Relaxed surfaces of MgTi3O6 (R-3)

Miller indices refer to the conventional cell with roughly a = 5.2 Å, c = 14.0 Å. A slab's termination, or an adsorbate's site, needn't be the most stable one. Unless it was free, the lattice is the bulk crystal's, which may come from another functional.

A (2-1-16) slab with CO added as an adsorbate (CMg10O61Ti30, net moment 2 μB), relaxed in r2SCAN+U with the first 34 atoms held:
102
Lattice="9.0499 0 0 -3.0166 13.9145 0 0 0 22.1397" pbc="T T F"
O -0.193 4.58 6.018
O 2.822 11.538 6.02
O 6.061 4.671 6.099
O 0.026 11.636 6.098
O 3.146 0.304 6.201
O 2.993 4.132 6.215
Ti 1.494 5.474 6.155
O 6.157 7.252 6.201
O 6.001 11.076 6.223
Ti 4.512 12.425 6.156
Ti 3.065 2.163 6.53
Mg 4.559 5.977 6.467
O 2.809 6.896 6.525
Ti 6.079 9.109 6.537
Mg -1.466 12.949 6.474
O 5.828 13.849 6.52
O 6.07 0.094 6.632
Ti 7.599 5.904 6.559
O 0.034 7.05 6.635
Ti 1.568 12.864 6.56
Ti 6.036 3.672 7.659
Ti 0.002 10.631 7.656
Ti 7.538 0.359 7.944
O 7.565 2.392 7.938
O 1.571 2.458 7.856
O 4.395 2.539 7.894
Ti 1.503 7.314 7.949
O 1.529 9.349 7.944
O 4.584 9.414 7.86
O -1.634 9.493 7.893
Mg -0.01 3.817 8.01
Mg 3.006 10.776 8.015
O 1.435 5.28 8.166
O 4.451 12.242 8.167
O 7.465 5.198 8.25
O 1.396 12.104 8.238
O -1.322 12.108 8.33
Ti 2.999 4.074 8.371
O 4.645 5.199 8.353
Ti 6.028 11.065 8.396
O 2.956 0.458 9.473
O 2.911 7.596 9.549
O 6.175 0.641 9.555
O -0.105 0.673 9.558
Ti 1.546 1.618 9.585
O 0.148 7.663 9.582
Ti 4.504 8.621 9.57
Ti 6.013 5.394 9.734
O 5.987 7.468 9.722
Mg 4.491 1.883 9.795
Mg -1.517 8.926 9.825
Ti -0.01 12.438 9.831
O 6.059 3.351 9.897
O 0.062 10.351 9.89
Ti 7.528 2.206 10.004
Ti 1.52 9.152 9.985
O 2.812 3.159 10.065
O 0.039 3.255 10.07
O 3.153 10.133 10.061
O 5.831 10.132 10.073
O 1.569 12.539 11.049
O -1.45 12.464 11.143
O 7.34 5.69 11.221
Ti 3.028 13.636 11.181
O 4.623 5.645 11.308
Ti -0.016 6.75 11.253
O 1.556 5.571 11.438
O 4.557 12.567 11.358
Mg 0.05 0.115 11.536
Ti 1.43 3.533 11.567
Mg 3.014 6.996 11.571
O 1.517 1.512 11.662
O 4.542 8.361 11.704
Ti 4.532 10.459 11.676
O 4.649 1.337 11.762
O 7.347 1.396 11.753
O -1.484 8.326 11.802
O 1.48 8.388 11.761
Ti 6.046 7.197 11.909
O 3.01 3.571 12.891
Ti -1.481 12.031 12.902
Ti 3.154 1.297 12.959
Ti 4.443 4.842 12.95
Ti 0.022 8.809 13.006
O 6.03 10.84 12.977
Mg 1.495 12.013 13.045
O 0.169 3.966 13.112
Mg 7.465 4.855 13.069
O 3.245 10.936 13.066
Ti 5.904 1.686 13.231
O 5.918 3.609 13.26
O 0.025 6.772 13.321
O -0.061 10.67 13.298
O -0.066 13.306 13.322
O 3.02 13.61 13.261
Ti 1.444 5.355 13.449
O 5.974 6.238 13.43
Ti 4.611 12.318 13.397
O -2.803 13.324 13.436
O 3.204 6.105 13.571
C 4.256 1.545 14.588
O 5.297 1.688 15.218

A (2-1-16) slab with CO added as an adsorbate (CMg10O61Ti30, net moment 2 μB), relaxed in r2SCAN+U with the first 34 atoms held:
102
Lattice="9.0499 0 0 -3.0166 13.9145 0 0 0 22.1397" pbc="T T F"
O -0.193 4.58 6.018
O 2.822 11.538 6.02
O 6.061 4.671 6.099
O 0.026 11.636 6.098
O 3.146 0.304 6.201
O 2.993 4.132 6.215
Ti 1.494 5.474 6.155
O 6.157 7.252 6.201
O 6.001 11.076 6.223
Ti 4.512 12.425 6.156
Ti 3.065 2.163 6.53
Mg 4.559 5.977 6.467
O 2.809 6.896 6.525
Ti 6.079 9.109 6.537
Mg -1.466 12.949 6.474
O 5.828 13.849 6.52
O 6.07 0.094 6.632
Ti 7.599 5.904 6.559
O 0.034 7.05 6.635
Ti 1.568 12.864 6.56
Ti 6.036 3.672 7.659
Ti 0.002 10.631 7.656
Ti 7.538 0.359 7.944
O 7.565 2.392 7.938
O 1.571 2.458 7.856
O 4.395 2.539 7.894
Ti 1.503 7.314 7.949
O 1.529 9.349 7.944
O 4.584 9.414 7.86
O -1.634 9.493 7.893
Mg -0.01 3.817 8.01
Mg 3.006 10.776 8.015
O 1.435 5.28 8.166
O 4.451 12.242 8.167
O 7.476 5.187 8.248
O 4.645 5.208 8.349
O 1.431 12.15 8.255
Ti 2.997 4.089 8.398
Ti 6.02 11.051 8.387
O -1.378 12.154 8.367
O 2.909 7.586 9.547
O -0.086 0.681 9.577
O 6.195 0.696 9.58
Ti 1.495 1.723 9.59
O 0.127 7.595 9.557
Ti 4.487 8.636 9.568
Ti 6.014 5.413 9.709
O 5.981 7.485 9.714
O 2.946 0.54 9.755
Mg 4.515 1.966 9.818
Mg -1.518 8.941 9.821
Ti -0.019 12.383 9.771
O 6.096 3.38 9.914
O 0.048 10.319 9.904
Ti 7.561 2.2 9.984
Ti 1.488 9.128 9.972
O 0.135 3.208 10.128
O 2.79 3.211 10.084
O 3.105 10.134 10.08
O 5.798 10.152 10.089
O 7.426 5.703 11.144
Ti 0.002 6.68 11.194
Ti 3.021 13.703 11.244
O 4.676 5.686 11.276
O 1.304 12.672 11.254
O 1.47 5.569 11.359
O -1.374 12.698 11.372
O 4.607 12.571 11.472
Mg 0.02 0.113 11.613
Mg 2.999 6.979 11.552
O 1.529 1.552 11.741
O 4.53 8.393 11.681
Ti 4.467 10.513 11.68
O 4.572 1.371 11.79
O 7.509 1.464 11.779
O -1.427 8.309 11.756
O 1.35 8.264 11.752
Ti 1.535 3.607 11.896
Ti 6.068 7.295 11.858
Ti 3.025 0.289 11.951
O 3.107 3.721 12.802
Ti 6.043 1.792 13.048
Ti 4.516 4.971 12.961
O 5.995 10.804 12.989
Ti -1.581 11.864 13.039
Mg 7.559 4.949 13.097
O 3.214 10.979 13.086
Mg 1.436 11.843 13.132
O 0.371 4.083 13.2
O -0.279 6.621 13.179
Ti 0.151 8.632 13.315
O 5.975 3.682 13.366
O 6 6.312 13.377
O -0.154 10.618 13.362
O 3.062 13.756 13.38
O 3.257 6.236 13.487
Ti 4.562 12.41 13.486
O 0.002 13.307 13.483
O -2.8 13.252 13.622
Ti 1.412 6.007 13.927
C 1.117 7.96 14.913
O 1.44 7.073 15.71

A (2-1-16) slab with CO added as an adsorbate (CMg10O61Ti30, net moment 2 μB), relaxed in r2SCAN+U with the first 34 atoms held:
102
Lattice="9.0499 0 0 -3.0166 13.9145 0 0 0 22.1397" pbc="T T F"
O -0.193 4.58 6.018
O 2.822 11.538 6.02
O 6.061 4.671 6.099
O 0.026 11.636 6.098
O 3.146 0.304 6.201
O 2.993 4.132 6.215
Ti 1.494 5.474 6.155
O 6.157 7.252 6.201
O 6.001 11.076 6.223
Ti 4.512 12.425 6.156
Ti 3.065 2.163 6.53
Mg 4.559 5.977 6.467
O 2.809 6.896 6.525
Ti 6.079 9.109 6.537
Mg -1.466 12.949 6.474
O 5.828 13.849 6.52
O 6.07 0.094 6.632
Ti 7.599 5.904 6.559
O 0.034 7.05 6.635
Ti 1.568 12.864 6.56
Ti 6.036 3.672 7.659
Ti 0.002 10.631 7.656
Ti 7.538 0.359 7.944
O 7.565 2.392 7.938
O 1.571 2.458 7.856
O 4.395 2.539 7.894
Ti 1.503 7.314 7.949
O 1.529 9.349 7.944
O 4.584 9.414 7.86
O -1.634 9.493 7.893
Mg -0.01 3.817 8.01
Mg 3.006 10.776 8.015
O 1.435 5.28 8.166
O 4.451 12.242 8.167
O 7.468 5.192 8.252
O 1.432 12.146 8.254
Ti 2.995 4.089 8.392
O 4.652 5.209 8.37
Ti 6.02 11.054 8.385
O -1.377 12.154 8.365
O -0.098 0.642 9.545
O 6.183 0.703 9.571
Ti 1.487 1.653 9.557
O 0.141 7.601 9.593
O 2.921 7.612 9.568
Ti 4.505 8.655 9.58
O 2.97 0.529 9.703
Ti 6.013 5.431 9.738
O 5.99 7.5 9.743
Mg 4.512 1.971 9.811
Mg -1.515 8.944 9.835
Ti -0.015 12.375 9.767
O 6.091 3.391 9.915
O 0.048 10.319 9.908
Ti 7.542 2.197 9.963
Ti 1.502 9.148 9.984
O 0.118 3.194 10.058
O 2.789 3.205 10.093
O 3.112 10.158 10.081
O 5.809 10.165 10.097
O 7.433 5.752 11.214
Ti 3.012 13.724 11.246
O 4.688 5.721 11.343
Ti -0.013 6.779 11.271
O 1.299 12.683 11.256
O 1.504 5.672 11.442
O -1.378 12.676 11.357
O 4.587 12.575 11.465
Mg 0.005 0.093 11.588
Mg 3.028 7.074 11.59
O 1.519 1.458 11.667
Ti 1.442 3.527 11.682
O 4.55 8.431 11.711
Ti 4.464 10.533 11.691
O 4.561 1.409 11.788
O 7.503 1.462 11.759
O -1.382 8.296 11.804
O 1.38 8.355 11.769
Ti 3.027 0.292 11.934
Ti 6.07 7.304 11.92
Ti 6.05 1.833 13.027
O 3.018 3.896 12.972
Ti 4.474 4.981 13.026
O 5.972 10.824 13.004
Ti -1.605 11.903 13.039
O 0.24 3.98 13.108
O 3.196 11.004 13.101
Mg 1.424 11.893 13.143
Mg 7.557 4.999 13.158
O -0.058 6.635 13.35
Ti 0.171 8.725 13.342
O 5.955 3.719 13.395
O 6.036 6.38 13.449
O -0.185 10.705 13.388
O 3.041 13.79 13.371
Ti 1.548 5.464 13.474
Ti 4.54 12.433 13.483
O -0.017 13.355 13.485
O 3.236 6.332 13.57
O -2.833 13.291 13.609
C 1.537 8.807 14.906
O 2.253 8.865 15.801

A (2-1-16) slab with CO added as an adsorbate (CMg10O61Ti30, net moment 2 μB), relaxed in r2SCAN+U with the first 34 atoms held:
102
Lattice="9.0499 0 0 -3.0166 13.9145 0 0 0 22.1397" pbc="T T F"
O -0.193 4.58 6.018
O 2.822 11.538 6.02
O 6.061 4.671 6.099
O 0.026 11.636 6.098
O 3.146 0.304 6.201
O 2.993 4.132 6.215
Ti 1.494 5.474 6.155
O 6.157 7.252 6.201
O 6.001 11.076 6.223
Ti 4.512 12.425 6.156
Ti 3.065 2.163 6.53
Mg 4.559 5.977 6.467
O 2.809 6.896 6.525
Ti 6.079 9.109 6.537
Mg -1.466 12.949 6.474
O 5.828 13.849 6.52
O 6.07 0.094 6.632
Ti 7.599 5.904 6.559
O 0.034 7.05 6.635
Ti 1.568 12.864 6.56
Ti 6.036 3.672 7.659
Ti 0.002 10.631 7.656
Ti 7.538 0.359 7.944
O 7.565 2.392 7.938
O 1.571 2.458 7.856
O 4.395 2.539 7.894
Ti 1.503 7.314 7.949
O 1.529 9.349 7.944
O 4.584 9.414 7.86
O -1.634 9.493 7.893
Mg -0.01 3.817 8.01
Mg 3.006 10.776 8.015
O 1.435 5.28 8.166
O 4.451 12.242 8.167
O 7.469 5.195 8.255
O 1.431 12.145 8.255
Ti 2.995 4.089 8.401
O 4.655 5.209 8.373
Ti 6.02 11.052 8.389
O -1.375 12.154 8.369
O -0.096 0.644 9.55
O 6.181 0.703 9.571
Ti 1.491 1.666 9.563
O 0.153 7.595 9.598
O 2.917 7.613 9.57
Ti 4.503 8.643 9.577
O 2.97 0.526 9.725
Ti 6.015 5.426 9.747
O 5.983 7.491 9.719
Mg 4.513 1.976 9.815
Mg -1.513 8.91 9.808
Ti -0.012 12.371 9.773
O 6.095 3.39 9.922
O 0.042 10.315 9.908
Ti 7.546 2.197 9.964
Ti 1.505 9.151 9.962
O 0.117 3.191 10.05
O 2.792 3.196 10.09
O 3.114 10.158 10.081
O 5.809 10.158 10.096
O 7.443 5.762 11.234
Ti 3.012 13.728 11.244
Ti 0.054 6.69 11.255
O 1.299 12.677 11.261
O 1.525 5.655 11.386
O 4.704 5.726 11.352
O -1.381 12.666 11.376
O 4.593 12.568 11.468
Mg 0.003 0.097 11.577
Mg 3.011 7.056 11.61
O 1.52 1.456 11.675
Ti 1.416 3.558 11.707
O 4.539 8.429 11.699
Ti 4.484 10.527 11.69
O 4.561 1.407 11.796
O 7.49 1.451 11.763
O -1.431 8.341 11.774
O 1.362 8.378 11.764
Ti 3.027 0.306 11.931
Ti 6.031 7.27 11.919
Ti 6.05 1.851 13.043
O 2.959 3.92 13.01
O 0.166 4.015 13.022
O 6.015 10.832 13.006
Ti 4.406 5.011 13.067
Ti -0.034 8.795 13.091
O 3.216 10.987 13.119
Ti -1.594 11.95 13.069
Mg 7.508 4.985 13.176
Mg 1.471 11.937 13.162
O 0.005 6.807 13.323
O 5.926 3.709 13.418
O 3.026 13.758 13.363
O 3.259 6.377 13.538
O 6.056 6.401 13.462
O -0.116 10.662 13.455
Ti 4.541 12.424 13.477
O -0.02 13.334 13.485
O -2.817 13.293 13.614
Ti 1.502 5.44 13.733
C 1.356 5.192 15.759
O 1.257 5.06 16.902

A (2-1-16) slab with CO added as an adsorbate (CMg10O61Ti30, net moment 2 μB), relaxed in r2SCAN+U with the first 34 atoms held:
102
Lattice="9.0499 0 0 -3.0166 13.9145 0 0 0 22.1397" pbc="T T F"
O -0.193 4.58 6.018
O 2.822 11.538 6.02
O 6.061 4.671 6.099
O 0.026 11.636 6.098
O 3.146 0.304 6.201
O 2.993 4.132 6.215
Ti 1.494 5.474 6.155
O 6.157 7.252 6.201
O 6.001 11.076 6.223
Ti 4.512 12.425 6.156
Ti 3.065 2.163 6.53
Mg 4.559 5.977 6.467
O 2.809 6.896 6.525
Ti 6.079 9.109 6.537
Mg -1.466 12.949 6.474
O 5.828 13.849 6.52
O 6.07 0.094 6.632
Ti 7.599 5.904 6.559
O 0.034 7.05 6.635
Ti 1.568 12.864 6.56
Ti 6.036 3.672 7.659
Ti 0.002 10.631 7.656
Ti 7.538 0.359 7.944
O 7.565 2.392 7.938
O 1.571 2.458 7.856
O 4.395 2.539 7.894
Ti 1.503 7.314 7.949
O 1.529 9.349 7.944
O 4.584 9.414 7.86
O -1.634 9.493 7.893
Mg -0.01 3.817 8.01
Mg 3.006 10.776 8.015
O 1.435 5.28 8.166
O 4.451 12.242 8.167
O 7.463 5.204 8.249
O 1.368 12.068 8.227
O -1.281 12.087 8.33
Ti 3 4.08 8.371
O 4.646 5.205 8.353
Ti 6.04 11.082 8.404
O 2.955 0.526 9.508
O -0.115 0.696 9.571
O 6.179 0.651 9.562
Ti 1.551 1.639 9.598
O 2.908 7.614 9.553
O 0.154 7.672 9.583
Ti 4.499 8.637 9.581
Ti 6.009 5.41 9.739
O 5.982 7.485 9.725
Mg 4.49 1.908 9.807
Mg -1.518 8.933 9.832
O 6.057 3.363 9.892
O 0.055 10.35 9.867
Ti 0.01 12.474 9.905
Ti 7.533 2.225 10.013
Ti 1.512 9.172 9.999
O 2.8 3.195 10.071
O 0.023 3.283 10.079
O 3.145 10.148 10.06
O 5.834 10.154 10.067
O 1.592 12.558 11.073
O 7.332 5.71 11.23
O -1.525 12.511 11.183
Ti 3.041 13.671 11.202
O 4.621 5.67 11.318
Ti -0.021 6.764 11.26
O 1.554 5.596 11.447
O 4.546 12.585 11.373
Mg 0.046 0.139 11.558
Ti 1.422 3.56 11.582
Mg 3.01 7.018 11.58
O 1.502 1.551 11.69
O 4.538 8.386 11.708
Ti 4.531 10.485 11.688
O 4.652 1.364 11.775
O 7.345 1.417 11.76
O -1.487 8.343 11.801
O 1.473 8.415 11.763
Ti 6.041 7.217 11.918
O 3.009 3.599 12.901
Ti -1.506 12.064 12.915
Ti 3.151 1.32 12.968
Ti 4.436 4.864 12.962
Ti 0.012 8.834 13.016
O 6.007 10.849 12.987
O 0.164 3.999 13.133
Mg 7.46 4.883 13.085
O 3.229 10.953 13.072
Mg 1.483 12.036 13.061
Ti 5.902 1.712 13.251
O 5.915 3.638 13.271
O 0.022 6.801 13.327
O -0.074 10.691 13.288
O -0.075 13.332 13.328
O 3.018 13.639 13.286
O 5.971 6.268 13.44
Ti 4.589 12.332 13.419
Ti 1.44 5.383 13.462
O -2.834 13.341 13.471
O 3.202 6.133 13.581
C 4.248 1.569 14.595
O 5.283 1.724 15.233
